Relaxed structures: Im-3m V(110) on R3m GeTe(11-20)

4 cells of V(110) on 1 of GeTe(11-20), with [1-10] along [1-10-1]; the film is strained by +4.2% and −0.9% in the plane and −2.6% along its normal. The learned potential PET-MAD placed the film on the substrate, for up to three pairs of terminations. DFT then relaxed up to 6 Å on each side of the interface, with the rest of the substrate held and the rest of the film rigid, and the same atoms of each slab alone.

The interface (Ge11Te11V24), relaxed in r2SCAN+rVV10:
46
Lattice="4.3195 0 0 0.281 6.0019 0 0 0 48" pbc="T T F"
Te 4.105 2.761 7.42
Ge 4.02 0.068 7.69
Ge 2.08 2.937 9.301
Te 2.084 5.783 9.494
Te 4.142 2.795 11.687
Ge 4.233 0.078 11.766
Ge 2.281 2.988 13.751
Te 2.133 5.795 13.751
Te 4.152 2.794 15.839
Ge 4.582 5.989 15.839
Ge 2.281 2.988 17.927
Te 2.133 5.795 17.927
Te 4.152 2.794 20.015
Ge 4.582 5.989 20.015
Ge 2.281 2.988 22.104
Te 2.133 5.795 22.104
Te 4.193 2.791 24.182
Ge 4.568 5.964 24.206
Ge 2.174 2.965 26.178
Te 2.118 5.757 26.306
Te 4.189 2.872 28.32
Ge 0.862 5.824 28.702
V 2.282 2.884 30.394
V 0.088 1.384 30.508
V 0.221 4.352 30.525
V 2.583 5.893 30.609
V 2.243 1.396 32.497
V 4.453 2.876 32.508
V 2.383 4.363 32.49
V 0.316 5.88 32.534
V 2.301 2.877 34.54
V 2.445 5.877 34.543
V 0.076 1.377 34.564
V 0.218 4.38 34.563
V 2.237 1.374 36.594
V 0.148 2.874 36.594
V 2.378 4.375 36.594
V 0.288 5.875 36.594
V 0.079 1.367 38.686
V 2.309 2.867 38.686
V 0.22 4.368 38.686
V 2.45 5.868 38.686
V 2.241 1.363 40.597
V 0.152 2.863 40.597
V 2.382 4.364 40.597
V 0.292 5.864 40.597

The strained slab of Im-3m V(110) alone (V24), relaxed in r2SCAN+rVV10:
24
Lattice="4.3195 0 0 0.281 6.0019 0 0 0 23.04" pbc="T T F"
V 0.086 1.369 6.517
V 2.316 2.869 6.517
V 0.227 4.37 6.517
V 2.457 5.87 6.517
V 2.247 1.371 8.446
V 0.157 2.872 8.446
V 2.387 4.372 8.446
V 0.297 5.872 8.446
V 0.086 1.374 10.501
V 2.316 2.874 10.501
V 0.226 4.375 10.501
V 2.456 5.875 10.501
V 2.246 1.373 12.535
V 0.156 2.873 12.535
V 2.386 4.374 12.535
V 0.297 5.874 12.535
V 0.088 1.365 14.627
V 2.318 2.866 14.627
V 0.228 4.366 14.627
V 2.458 5.867 14.627
V 2.25 1.361 16.538
V 0.16 2.862 16.538
V 2.39 4.362 16.538
V 0.301 5.863 16.538
